Relaxed crystal structures

Na3TaSe4 (I-43m), relaxed in HSEsol:
{"group": "I-43m", "cell": {"a": 7.389}, "sites": [["Na", "6b", 0, 0.5, 0.5], ["Ta", "2a", 0, 0, 0], ["Se", "8c", 0.187, 0.187, 0.187]]}

Cs3TaSe4 (I-43m), relaxed in HSEsol:
{"group": "I-43m", "cell": {"a": 8.603}, "sites": [["Cs", "6b", 0, 0.5, 0.5], ["Ta", "2a", 0, 0, 0], ["Se", "8c", 0.1604, 0.1604, 0.1604]]}

Li3TaSe4 (I-42m), relaxed in HSEsol:
{"group": "I-42m", "cell": {"a": 5.867, "c": 11.368}, "sites": [["Ta", "2a", 0, 0, 0], ["Li", "2b", 0, 0, 0.5], ["Li", "4d", 0, 0.5, 0.25], ["Se", "8i", 0.2351, 0.2351, 0.1206]]}

Mg3ZnSe4 (I-42m), relaxed in HSEsol:
{"group": "I-42m", "cell": {"a": 5.848, "c": 11.679}, "sites": [["Zn", "2a", 0, 0, 0], ["Mg", "2b", 0, 0, 0.5], ["Mg", "4d", 0, 0.5, 0.25], ["Se", "8i", 0.2422, 0.2422, 0.1218]]}

Mg3ZnSe4 (Pm), relaxed in HSEsol:
{"group": "Pm", "cell": {"a": 7.188, "b": 4.138, "c": 6.718, "beta": 90.06}, "sites": [["Zn", "1a", 0, 0, 0], ["Mg", "1b", 0.5, 0.5, -0.0003], ["Mg", "1a", 0.33, 0, 0.4989], ["Mg", "1b", 0.8369, 0.5, 0.4995], ["Se", "1a", -0.0008, 0, 0.3647], ["Se", "1b", 0.5016, 0.5, 0.3801], ["Se", "1a", 0.3226, 0, 0.8801], ["Se", "1b", 0.843, 0.5, 0.883]]}

CaMg3Se4 (Pm), relaxed in HSEsol:
{"group": "Pm", "cell": {"a": 7.592, "b": 4.308, "c": 6.807, "beta": 90.35}, "sites": [["Ca", "1a", 0, 0, 0], ["Mg", "1b", 0.4956, 0.5, 0.0066], ["Mg", "1a", 0.3363, 0, 0.5063], ["Mg", "1b", 0.823, 0.5, 0.5057], ["Se", "1a", 0.0002, 0, 0.4175], ["Se", "1b", 0.4954, 0.5, 0.385], ["Se", "1a", 0.3507, 0, 0.8829], ["Se", "1b", 0.8048, 0.5, 0.8782]]}

Mg3CdSe4 (I-42m), relaxed in HSEsol:
{"group": "I-42m", "cell": {"a": 5.952, "c": 11.901}, "sites": [["Cd", "2a", 0, 0, 0], ["Mg", "2b", 0, 0, 0.5], ["Mg", "4d", 0, 0.5, 0.25], ["Se", "8i", 0.2552, 0.2552, 0.1274]]}

BaMg3Se4 (I-42m), relaxed in HSEsol:
{"group": "I-42m", "cell": {"a": 6.994, "c": 8.676}, "sites": [["Mg", "2a", 0, 0, 0], ["Ba", "2b", 0, 0, 0.5], ["Mg", "4d", 0, 0.5, 0.25], ["Se", "8i", 0.2105, 0.2105, 0.1661]]}

Mg3ZnSe4 (Cm), relaxed in HSEsol:
{"group": "Cm", "cell": {"a": 15.249, "b": 4.137, "c": 7.182, "beta": 118.15}, "sites": [["Zn", "2a", 0, 0, 0], ["Mg", "2a", 0.4987, 0, 0.5031], ["Mg", "2a", 0.252, 0, 0.9202], ["Mg", "2a", 0.7459, 0, 0.4157], ["Se", "2a", 0.183, 0, 0.1825], ["Se", "2a", 0.6877, 0, 0.6922], ["Se", "2a", 0.9368, 0, 0.6152], ["Se", "2a", 0.4433, 0, 0.1032]]}

Mg3ZnSe4 (Pm-3m), relaxed in HSEsol:
{"group": "Pm-3m", "cell": {"a": 5.392}, "sites": [["Zn", "1a", 0, 0, 0], ["Mg", "3c", 0, 0.5, 0.5], ["Se", "1b", 0.5, 0.5, 0.5], ["Se", "3d", 0.5, 0, 0]]}
